Relaxed structures from a DFT study of an O vacancy near the interface of orthorhombic Hf0.5Zr0.5O2(100) on amorphous SiO2

They can include metastable forms and reference structures, such as a clean host or a free molecule. Learned potentials proposed many of the starting structures, and made any amorphous part.

A periodic cell (Hf25O173Si37Zr25, charge +2), relaxed in HSE06:
260
Lattice="11.3069 0 0 0.0483 11.343 0 0 0 25.8547" pbc="T T T"
O 0.713 1.107 0.029
O 3.016 5.973 0.025
O 5.103 7.61 0.129
O 9.814 7.967 0.115
O 7.393 8.873 0.136
O 6.805 1.1 0.158
O 11.321 10.145 0.232
O 9.408 1.893 0.275
O 5.101 4.271 0.298
O 0.479 6.769 0.299
O 2.588 10.823 0.37
Hf 1.236 4.926 0.771
Hf 3.653 9.114 0.796
Zr 9.205 4.172 0.947
Hf 5.975 2.856 1.243
Zr 6.846 10.662 1.238
Zr 2.512 1.508 1.288
Zr 4.67 5.87 1.291
Hf 10.456 0.529 1.395
Hf 8.223 7.434 1.355
Zr 0.042 8.432 1.437
O 8.791 10.763 1.742
O 11.036 3.937 1.913
O 6.606 6.315 1.909
O 1.996 8.73 1.933
O 4.362 1.942 2.1
O 5.151 10.201 2.326
O 7.595 3.406 2.407
O 0.741 1.116 2.514
O 2.891 5.636 2.453
O 2.08 3.228 2.609
O 8.903 5.615 2.601
O 4.224 7.845 2.576
O 9.71 8.004 2.631
O 6.6 0.957 2.662
O 7.359 8.906 2.838
O 10.986 10.217 2.801
O 5.19 4.352 2.908
O 0.585 6.789 2.973
O 2.882 0.173 3.057
O 9.737 1.773 3.051
Zr 4.805 0.477 3.557
Zr 0.206 2.885 3.627
Zr 7.05 5.183 3.631
Zr 2.421 7.506 3.611
Zr 9.195 9.763 3.748
Hf 3.353 4.291 3.882
Hf 5.648 8.583 3.937
Hf 7.947 1.885 3.982
Hf 10.245 6.403 4.064
Hf 1.183 11.009 4.061
O 5.855 6.609 4.505
O 10.479 4.367 4.589
O 1.409 9.011 4.6
O 8.08 11.217 4.573
O 7.278 3.606 5.029
O 2.695 5.883 5.006
O 5.046 10.327 4.972
O 0.447 1.351 5.119
O 9.555 8.161 5.088
O 5.999 1.367 5.209
O 1.906 3.442 5.237
O 8.455 5.867 5.229
O 3.931 8.105 5.24
O 10.687 10.436 5.316
O 4.652 4.29 5.594
O 6.999 8.898 5.609
O 9.134 2.098 5.734
O 0.197 6.634 5.731
O 2.572 11.284 5.672
Zr 9.07 4.133 6.326
Zr 4.546 6.365 6.276
Zr 11.34 8.7 6.318
Zr 6.795 10.946 6.272
Zr 2.162 1.812 6.507
Hf 5.804 2.963 6.641
Hf 1.296 5.16 6.64
Hf 8.08 7.478 6.608
Hf 3.582 9.72 6.587
Hf 10.247 0.678 6.66
O 4.077 1.857 7.116
O 6.382 6.283 7.103
O 10.921 4.001 7.171
O 1.878 8.673 7.171
O 8.597 10.88 7.183
O 3.075 5.7 7.611
O 5.329 10.286 7.595
O 0.709 1.153 7.681
O 7.575 3.496 7.702
O 9.852 7.998 7.652
O 8.74 5.733 7.841
O 4.218 8.02 7.842
O 6.46 1.222 7.899
O 10.957 10.261 7.863
O 1.903 3.43 8
O 0.721 6.297 8.313
O 7.46 8.608 8.293
O 2.99 10.953 8.314
O 9.695 1.824 8.414
O 5.184 4.029 8.371
Zr 4.702 0.683 8.937
Zr 6.91 5.261 8.926
Zr 2.462 7.455 8.88
Zr 9.153 9.77 8.918
Zr 0.105 2.925 9.028
Hf 10.177 6.463 9.197
Hf 1.17 10.839 9.198
Hf 5.652 8.729 9.283
Hf 7.867 1.966 9.357
Hf 3.389 4.053 9.379
O 5.663 6.644 9.671
O 1.172 8.792 9.656
O 10.277 4.407 9.834
O 8.21 11.315 9.923
O 3.481 1.994 9.967
O 0.571 1.244 10.15
O 2.703 5.852 10.232
O 9.564 8.191 10.232
O 5.133 10.515 10.184
O 7.27 3.746 10.4
O 8.381 6.008 10.398
O 10.657 10.41 10.386
O 3.86 8.232 10.525
O 6.136 1.5 10.596
O 1.573 3.569 10.662
O 6.987 8.992 10.908
O 4.633 4.331 11.036
O 11.286 6.584 11.007
O 9.135 2.243 11.117
O 2.227 10.871 11.119
Zr 4.417 6.439 11.447
Zr 2.141 1.58 11.544
Zr 9 4.313 11.514
Zr 0.091 8.691 11.464
Hf 9.986 0.457 11.702
Zr 6.705 11 11.654
Hf 8.196 7.599 11.845
Hf 1.193 5.299 11.881
Hf 5.87 3.081 12.133
O 6.343 6.417 12.143
O 1.788 8.251 12.272
Hf 3.31 9.523 12.342
O 10.832 4.013 12.531
O 0.253 1.517 12.635
O 8.42 11.155 12.55
O 2.979 5.838 12.829
O 9.866 8.213 12.881
O 3.442 1.009 12.96
O 8.745 5.846 12.98
O 5.139 10.419 13.043
O 10.942 10.354 12.955
O 6.051 1.289 13.111
O 7.434 3.852 13.216
O 4.583 7.777 13.167
O 1.875 3.293 13.296
Si 0.259 2.906 13.447
O 7.248 8.332 13.509
O 4.505 3.439 13.572
Si 6.073 7.274 13.567
Si 4.768 0.518 13.776
O 0.787 5.861 13.794
Si 10.329 9.292 14.035
Si 7.797 5.192 14.154
O 2.684 9.873 14.185
Si 2.267 6.134 14.34
Si 3.15 3.511 14.415
O 6.471 6.062 14.604
O 0.308 8.726 14.806
O 11.03 2.685 14.897
O 9.202 9.595 15.14
O 2.889 4.899 15.181
O 2.534 7.456 15.193
Si 1.866 8.936 15.205
O 4.736 0.645 15.395
O 2.872 2.35 15.501
O 8.697 4.997 15.467
O 0.391 0.289 16.01
Si 11.085 1.759 16.225
Si 4.101 1.789 16.394
O 9.561 7.337 16.448
O 9.539 1.56 16.625
O 5.086 3.077 16.557
Si 9.244 8.922 16.632
Si 9.432 5.751 16.721
O 1.788 9.542 16.716
O 10.822 4.99 17.053
Si 0.562 10.493 17.184
O 0.579 2.628 17.321
O 7.51 2.977 17.397
O 7.817 9.108 17.406
O 10.469 9.675 17.396
Si 6.048 3.496 17.789
O 3.678 1.336 17.898
Si 8.752 2.118 17.915
Si 11.116 3.8 18.132
O 6.091 5.08 18.141
O 8.629 5.521 18.078
O 0.858 11.317 18.549
O 9.779 3.078 18.728
O 8.229 0.854 18.75
Si 7.139 8.856 18.876
Si 7.336 5.745 18.978
O 5.551 2.668 19.083
O 5.533 9.048 19.144
O 0.711 4.306 19.342
O 7.325 7.314 19.263
Si 4.252 1.759 19.379
O 1.505 6.797 19.734
O 7.901 9.846 19.899
O 0.676 9.265 19.987
Si 0.401 10.841 20.028
Si 8.6 11.287 20.036
O 4.692 0.441 20.18
O 10.163 11.113 20.258
O 7.473 4.968 20.379
Si 1.212 5.36 20.422
O 3.196 8.716 20.449
O 3.315 2.549 20.457
Si 1.68 8.172 20.564
Si 4.804 8.75 20.576
O 2.567 4.902 21.14
O 1.129 0.252 21.22
O 8.02 0.739 21.311
O 5.085 4.29 21.253
O 5.314 7.371 21.261
Si 3.605 3.756 21.53
O 0.133 5.572 21.623
Si 6.618 4.517 21.662
O 5.242 9.85 21.686
Si 4.771 0.051 21.752
O 1.159 7.932 22.091
O 7.271 3.162 22.222
Si 7.294 1.576 22.434
O 3.376 0.17 22.52
O 5.799 0.985 22.578
Si 1.805 0.434 22.657
O 6.598 5.686 22.79
Si 0.478 6.633 22.795
Si 5.584 6.942 22.792
O 3.528 3.434 23.128
O 1.58 1.885 23.326
O 4.179 6.62 23.514
O 10.471 6.837 23.71
O 6.294 8.141 23.652
O 8.166 1.361 23.793
O 1.651 6.133 23.791
O 1.266 10.732 23.771
Si 2.653 2.684 24.276
Si 2.919 6.841 24.497
O 2.773 8.373 25.015
Si 6.029 8.643 25.131
O 3.469 1.768 25.337
Si 8.029 1.909 25.271
Si 10.282 6.473 25.284
Si 1.204 10.973 25.346
O 1.868 3.571 25.413
O 10.718 4.814 25.496
O 5.318 10.049 25.548
O 7.58 3.423 25.615
O 8.705 5.929 25.839

A periodic cell (Hf25O173Si37Zr25, charge +1, net moment 1 μB), relaxed in HSE06:
260
Lattice="11.3069 0 0 0.0483 11.343 0 0 0 25.8547" pbc="T T T"
O 9.722 7.986 0.032
O 2.921 5.996 0.136
O 11.228 10.252 0.085
O 6.76 1.074 0.179
O 5.002 7.64 0.204
O 7.31 8.851 0.24
O 9.336 1.894 0.293
O 0.391 6.802 0.314
O 4.944 4.147 0.392
O 2.488 10.905 0.382
Zr 2.433 1.822 0.996
Zr 9.151 4.132 0.958
Hf 1.128 4.998 0.957
Hf 3.581 9.232 0.952
Zr 11.303 8.592 1.236
Zr 4.685 5.842 1.28
Zr 6.856 10.688 1.275
Hf 10.473 0.603 1.444
Hf 5.945 2.798 1.365
Hf 8.248 7.403 1.402
O 8.805 10.756 1.758
O 4.248 1.704 1.901
O 10.951 3.738 1.864
O 6.614 6.222 1.877
O 1.888 8.515 1.886
O 7.693 3.351 2.438
O 5.315 10.15 2.418
O 0.919 1.111 2.48
O 2.053 3.4 2.502
O 3.195 5.632 2.619
O 8.911 5.616 2.597
O 9.898 7.949 2.58
O 4.177 7.952 2.631
O 6.519 1.029 2.721
O 11.031 10.245 2.719
O 0.718 6.218 2.932
O 7.479 8.728 2.939
O 5.296 4.099 2.986
O 9.799 1.658 3.109
O 3.022 10.911 3.115
Zr 4.675 0.494 3.619
Zr 0.269 2.855 3.632
Zr 2.435 7.388 3.612
Zr 7.078 5.136 3.657
Zr 9.264 9.711 3.739
Hf 7.964 1.832 4.015
Hf 3.437 4.174 3.976
Hf 10.321 6.317 4.029
Hf 5.662 8.596 3.959
Hf 1.252 10.921 4.013
O 5.84 6.554 4.47
O 1.287 8.842 4.521
O 8.1 11.132 4.54
O 10.41 4.268 4.553
O 5.076 10.335 5.033
O 0.5 1.304 5.07
O 7.306 3.57 5.055
O 2.747 5.836 5.089
O 9.582 8.103 5.059
O 1.824 3.48 5.229
O 8.49 5.828 5.222
O 6.119 1.311 5.286
O 3.951 8.088 5.253
O 10.711 10.389 5.292
O 4.689 4.272 5.673
O 0.211 6.557 5.719
O 6.989 8.842 5.656
O 2.516 11.158 5.726
O 9.159 2.039 5.758
Zr 9.108 4.093 6.316
Zr 4.576 6.356 6.283
Zr 0.071 8.646 6.288
Zr 6.842 10.905 6.284
Zr 2.245 1.786 6.404
Hf 10.326 0.638 6.634
Hf 8.122 7.438 6.595
Hf 3.645 9.69 6.615
Hf 5.848 2.904 6.652
Hf 1.361 5.135 6.654
O 4.121 1.778 7.14
O 6.423 6.249 7.1
O 1.919 8.606 7.142
O 10.958 3.979 7.163
O 8.656 10.85 7.182
O 0.788 1.135 7.636
O 9.891 7.967 7.641
O 5.395 10.251 7.645
O 7.617 3.456 7.714
O 3.135 5.671 7.664
O 8.775 5.7 7.84
O 11.015 10.23 7.843
O 6.506 1.184 7.949
O 4.264 7.993 7.855
O 1.966 3.402 7.965
O 0.758 6.278 8.323
O 7.513 8.576 8.312
O 9.754 1.786 8.418
O 5.232 3.978 8.399
O 3.054 10.872 8.356
Zr 6.939 5.234 8.915
Zr 2.497 7.44 8.88
Zr 9.206 9.747 8.9
Zr 4.741 0.654 8.959
Zr 0.156 2.9 8.986
Hf 10.21 6.436 9.185
Hf 1.213 10.823 9.173
Hf 5.7 8.716 9.288
Hf 7.918 1.943 9.355
Hf 3.424 4.045 9.364
O 5.699 6.623 9.673
O 1.209 8.774 9.655
O 10.312 4.378 9.826
O 3.527 1.979 9.979
O 8.285 11.296 9.955
O 0.622 1.226 10.12
O 2.73 5.84 10.245
O 9.601 8.17 10.23
O 5.166 10.49 10.226
O 7.301 3.725 10.405
O 8.414 5.989 10.395
O 10.706 10.389 10.373
O 3.893 8.216 10.532
O 6.186 1.474 10.618
O 1.605 3.554 10.64
O 7.025 8.98 10.923
O 4.662 4.322 11.04
O 11.316 6.569 11.007
O 9.164 2.232 11.129
O 2.263 10.859 11.119
Zr 4.449 6.424 11.443
Zr 2.171 1.565 11.525
Zr 9.034 4.298 11.501
Zr 0.123 8.677 11.456
Hf 9.993 0.433 11.675
Zr 6.735 10.985 11.677
Hf 8.23 7.58 11.834
Hf 1.226 5.281 11.863
Hf 5.9 3.067 12.12
O 6.376 6.411 12.142
O 1.818 8.252 12.279
Hf 3.345 9.517 12.327
O 10.858 4.006 12.519
O 0.272 1.503 12.61
O 8.449 11.149 12.578
O 3.004 5.835 12.827
O 9.886 8.207 12.88
O 10.96 10.348 12.946
O 3.463 1.008 12.964
O 8.772 5.831 12.982
O 6.074 1.287 13.127
O 5.162 10.416 13.072
O 7.45 3.842 13.221
O 4.612 7.771 13.166
O 1.887 3.292 13.28
Si 0.275 2.888 13.424
O 7.282 8.321 13.511
O 4.523 3.436 13.566
Si 6.102 7.271 13.56
Si 4.785 0.524 13.782
O 0.803 5.864 13.775
Si 10.333 9.297 14.026
Si 7.81 5.186 14.145
O 2.702 9.875 14.178
Si 2.279 6.139 14.325
Si 3.162 3.521 14.392
O 6.484 6.056 14.601
O 0.309 8.734 14.81
O 11.025 2.679 14.871
O 9.206 9.611 15.135
O 2.898 4.904 15.171
O 2.536 7.459 15.19
Si 1.873 8.942 15.188
O 4.753 0.676 15.405
O 2.867 2.364 15.483
O 8.689 5.008 15.479
O 0.361 0.298 15.996
Si 11.058 1.769 16.208
Si 4.102 1.83 16.377
O 9.526 7.363 16.449
O 5.066 3.14 16.538
O 9.509 1.579 16.613
Si 9.223 8.95 16.633
Si 9.409 5.779 16.725
O 1.787 9.556 16.7
O 10.8 5.017 17.049
Si 0.554 10.499 17.162
O 0.544 2.642 17.309
O 7.494 3.057 17.348
O 7.8 9.15 17.427
O 10.461 9.686 17.395
Si 6.034 3.572 17.76
O 3.673 1.395 17.884
Si 8.707 2.165 17.881
Si 11.086 3.819 18.117
O 6.087 5.15 18.14
O 8.622 5.573 18.101
O 0.868 11.324 18.521
O 8.114 0.932 18.72
O 9.743 3.103 18.709
Si 7.095 8.912 18.895
Si 7.326 5.804 18.995
O 5.544 2.75 19.059
O 5.486 9.077 19.185
O 0.676 4.334 19.329
O 7.305 7.373 19.288
Si 4.244 1.843 19.355
O 1.32 6.887 19.696
O 7.828 9.934 19.909
Si 8.478 0.037 20.008
Si 0.342 10.931 19.998
O 0.59 9.357 20.078
O 10.098 11.224 20.142
O 4.698 0.53 20.153
O 3.293 2.647 20.411
O 7.457 5.043 20.406
Si 1.173 5.425 20.374
O 3.115 8.717 20.421
Si 1.584 8.221 20.576
Si 4.719 8.797 20.607
O 2.623 5.068 20.959
O 1.024 0.409 21.167
O 5.079 4.342 21.25
O 8.001 0.838 21.301
O 5.232 7.445 21.341
Si 3.569 3.883 21.456
Si 4.703 0.157 21.731
Si 6.597 4.595 21.69
O 0.178 5.529 21.655
O 5.088 9.933 21.706
O 1.106 7.929 22.103
O 7.246 3.238 22.251
O 3.288 0.402 22.419
Si 7.256 1.646 22.44
Si 1.715 0.621 22.593
O 5.762 1.051 22.56
O 6.543 5.757 22.821
Si 0.473 6.615 22.822
Si 5.513 7.005 22.871
O 3.372 3.639 23.057
O 1.415 2.086 23.217
O 4.137 6.656 23.633
O 10.436 6.776 23.699
O 6.221 8.201 23.733
O 1.25 10.889 23.707
O 8.104 1.403 23.804
O 1.64 6.18 23.842
Si 2.528 2.824 24.174
Si 2.866 6.9 24.622
O 3.344 1.738 25.039
O 2.715 8.435 25.122
Si 5.942 8.668 25.229
Si 7.955 1.911 25.298
Si 10.231 6.454 25.284
Si 1.166 11.084 25.289
O 1.891 3.561 25.541
O 10.722 4.814 25.555
O 5.256 10.085 25.627
O 7.478 3.413 25.667
O 0.622 1.204 25.819
O 8.682 5.902 25.838

A periodic cell (Hf25O173Si37Zr25), relaxed in HSE06:
260
Lattice="11.3069 0 0 0.0483 11.343 0 0 0 25.8547" pbc="T T T"
O 9.713 7.984 0.033
O 11.222 10.243 0.074
O 6.749 1.072 0.198
O 2.909 6 0.15
O 4.987 7.648 0.23
O 9.325 1.889 0.287
O 0.38 6.792 0.318
O 7.295 8.855 0.254
O 4.923 4.144 0.412
O 2.475 10.912 0.393
Zr 2.418 1.828 0.989
Zr 9.134 4.13 0.961
Hf 1.12 4.984 0.968
Hf 3.589 9.269 1.025
Zr 11.308 8.588 1.234
Zr 4.662 5.844 1.309
Zr 6.832 10.687 1.303
Hf 10.462 0.6 1.446
Hf 5.927 2.791 1.378
Hf 8.238 7.404 1.407
O 8.795 10.757 1.768
O 4.237 1.668 1.857
O 10.927 3.729 1.859
O 6.604 6.215 1.878
O 1.885 8.491 1.89
O 7.694 3.337 2.434
O 5.298 10.097 2.397
O 0.918 1.101 2.464
O 2.023 3.406 2.457
O 3.184 5.587 2.64
O 8.899 5.616 2.596
O 9.9 7.941 2.577
O 4.166 7.911 2.652
O 11.036 10.24 2.709
O 6.475 1.029 2.761
O 0.707 6.192 2.93
O 7.482 8.723 2.95
O 5.303 4.078 3.003
O 9.795 1.645 3.106
O 3.03 10.841 3.091
Zr 0.276 2.848 3.626
Zr 2.426 7.344 3.62
Zr 4.59 0.57 3.672
Zr 7.069 5.132 3.659
Zr 9.273 9.709 3.735
Hf 7.957 1.821 4.019
Hf 3.445 4.091 4.01
Hf 10.313 6.306 4.028
Hf 5.65 8.613 3.957
Hf 1.267 10.919 4.004
O 10.382 4.255 4.538
O 5.846 6.556 4.475
O 1.275 8.819 4.51
O 8.11 11.12 4.541
O 5.073 10.356 5.033
O 0.491 1.297 5.051
O 7.302 3.566 5.052
O 2.758 5.832 5.11
O 9.578 8.099 5.059
O 1.753 3.533 5.233
O 8.486 5.826 5.225
O 6.166 1.298 5.326
O 3.956 8.094 5.258
O 10.718 10.383 5.284
O 4.689 4.284 5.697
O 0.204 6.548 5.715
O 6.979 8.838 5.661
O 2.486 11.109 5.739
O 9.166 2.036 5.758
Zr 2.308 1.798 6.309
Zr 9.112 4.084 6.306
Zr 4.577 6.361 6.276
Zr 0.082 8.64 6.272
Zr 6.855 10.895 6.286
Hf 10.357 0.641 6.619
Hf 5.842 2.89 6.643
Hf 8.124 7.436 6.59
Hf 3.655 9.688 6.615
Hf 1.374 5.139 6.653
O 6.426 6.253 7.107
O 1.927 8.584 7.137
O 4.132 1.76 7.168
O 10.953 3.995 7.167
O 8.672 10.854 7.186
O 0.81 1.14 7.609
O 9.895 7.967 7.639
O 7.617 3.452 7.71
O 3.148 5.676 7.681
O 5.408 10.249 7.654
O 8.775 5.701 7.84
O 11.031 10.226 7.831
O 1.983 3.413 7.948
O 4.273 7.996 7.864
O 6.516 1.178 7.974
O 0.763 6.286 8.331
O 7.522 8.583 8.317
O 9.766 1.788 8.418
O 5.239 3.975 8.407
O 3.072 10.847 8.372
Zr 6.94 5.232 8.904
Zr 2.502 7.446 8.876
Zr 9.222 9.75 8.885
Zr 4.747 0.651 8.961
Zr 0.178 2.897 8.953
Hf 1.22 10.839 9.147
Hf 10.215 6.435 9.176
Hf 7.928 1.944 9.345
Hf 5.708 8.72 9.286
Hf 3.427 4.053 9.35
O 5.707 6.627 9.679
O 1.22 8.786 9.653
O 10.324 4.376 9.825
O 3.539 1.984 9.987
O 8.306 11.299 9.97
O 0.638 1.232 10.109
O 2.737 5.844 10.25
O 9.61 8.172 10.227
O 5.175 10.488 10.24
O 7.308 3.725 10.404
O 8.419 5.99 10.394
O 10.719 10.395 10.362
O 3.9 8.22 10.543
O 6.198 1.474 10.629
O 1.613 3.558 10.632
O 7.032 8.982 10.932
O 4.67 4.326 11.044
O 11.324 6.575 11.005
O 9.165 2.235 11.136
O 2.274 10.866 11.117
Zr 4.461 6.425 11.441
Zr 0.132 8.685 11.442
Zr 2.178 1.569 11.513
Zr 9.047 4.298 11.487
Hf 9.988 0.434 11.661
Zr 6.744 10.987 11.679
Hf 1.233 5.284 11.85
Hf 8.239 7.58 11.826
Hf 5.909 3.069 12.108
O 6.389 6.408 12.146
O 1.82 8.264 12.285
Hf 3.353 9.523 12.31
O 10.866 4.011 12.516
O 0.273 1.505 12.602
O 8.457 11.152 12.589
O 3.007 5.84 12.824
O 9.894 8.208 12.876
O 10.963 10.354 12.938
O 3.465 1.017 12.967
O 8.784 5.83 12.981
O 6.08 1.292 13.133
O 5.165 10.42 13.076
O 7.455 3.84 13.222
O 4.623 7.767 13.172
O 1.892 3.296 13.275
Si 0.28 2.889 13.412
O 7.294 8.318 13.516
O 4.532 3.441 13.568
Si 6.114 7.27 13.559
Si 4.787 0.53 13.778
O 0.805 5.87 13.769
Si 10.336 9.302 14.015
Si 7.818 5.185 14.137
O 2.712 9.88 14.175
Si 2.28 6.146 14.316
Si 3.166 3.53 14.382
O 6.496 6.056 14.604
O 0.309 8.749 14.813
O 11.035 2.686 14.866
O 9.208 9.612 15.131
O 2.899 4.911 15.165
O 2.532 7.463 15.19
Si 1.877 8.95 15.178
O 4.755 0.683 15.405
O 2.869 2.376 15.481
O 8.695 5.008 15.478
O 0.361 0.305 15.991
Si 11.063 1.779 16.2
Si 4.103 1.839 16.369
O 5.069 3.147 16.541
O 9.524 7.365 16.455
O 9.513 1.59 16.609
Si 9.223 8.954 16.626
Si 9.408 5.78 16.723
O 1.789 9.565 16.695
O 10.801 5.023 17.057
Si 0.554 10.504 17.154
O 0.545 2.649 17.308
O 7.497 3.062 17.351
O 7.801 9.154 17.427
O 10.46 9.691 17.39
Si 6.036 3.573 17.762
O 3.671 1.403 17.876
Si 8.711 2.169 17.88
Si 11.088 3.823 18.12
O 8.62 5.571 18.101
O 6.087 5.15 18.151
O 0.859 11.334 18.514
O 8.12 0.934 18.718
O 9.746 3.105 18.711
Si 7.093 8.913 18.894
Si 7.329 5.806 19.001
O 5.549 2.744 19.058
O 5.482 9.064 19.188
Si 4.243 1.843 19.348
O 0.673 4.334 19.337
O 7.314 7.376 19.289
O 1.316 6.886 19.697
O 7.815 9.943 19.909
Si 8.475 0.042 20.01
Si 0.339 10.93 19.991
O 4.689 0.524 20.139
O 0.597 9.357 20.052
O 10.093 11.21 20.14
O 3.295 2.65 20.402
O 7.46 5.053 20.416
Si 1.177 5.426 20.381
O 3.115 8.709 20.429
Si 1.579 8.221 20.575
Si 4.719 8.791 20.615
O 2.635 5.073 20.942
O 1.016 0.402 21.164
O 5.084 4.337 21.248
O 8.003 0.847 21.301
O 5.234 7.446 21.358
Si 3.571 3.883 21.453
Si 4.695 0.159 21.721
Si 6.596 4.6 21.699
O 0.193 5.528 21.668
O 5.089 9.937 21.701
O 1.079 7.943 22.094
O 7.252 3.242 22.252
O 3.279 0.401 22.401
Si 7.251 1.65 22.443
O 5.752 1.064 22.538
Si 1.707 0.622 22.592
O 6.535 5.758 22.832
Si 0.472 6.625 22.835
Si 5.506 7.01 22.895
O 3.362 3.641 23.046
O 1.402 2.094 23.19
O 4.131 6.664 23.651
O 10.43 6.773 23.702
O 1.25 10.892 23.706
O 8.079 1.393 23.811
O 1.647 6.214 23.847
O 6.212 8.205 23.753
Si 2.51 2.827 24.164
Si 2.865 6.928 24.655
O 3.32 1.731 25.013
O 2.716 8.458 25.148
Si 7.938 1.906 25.309
Si 10.222 6.45 25.292
Si 5.922 8.675 25.252
Si 1.162 11.081 25.292
O 1.875 3.568 25.517
O 10.708 4.809 25.552
O 5.244 10.097 25.629
O 7.46 3.409 25.663
O 0.607 1.202 25.806
O 8.67 5.902 25.838
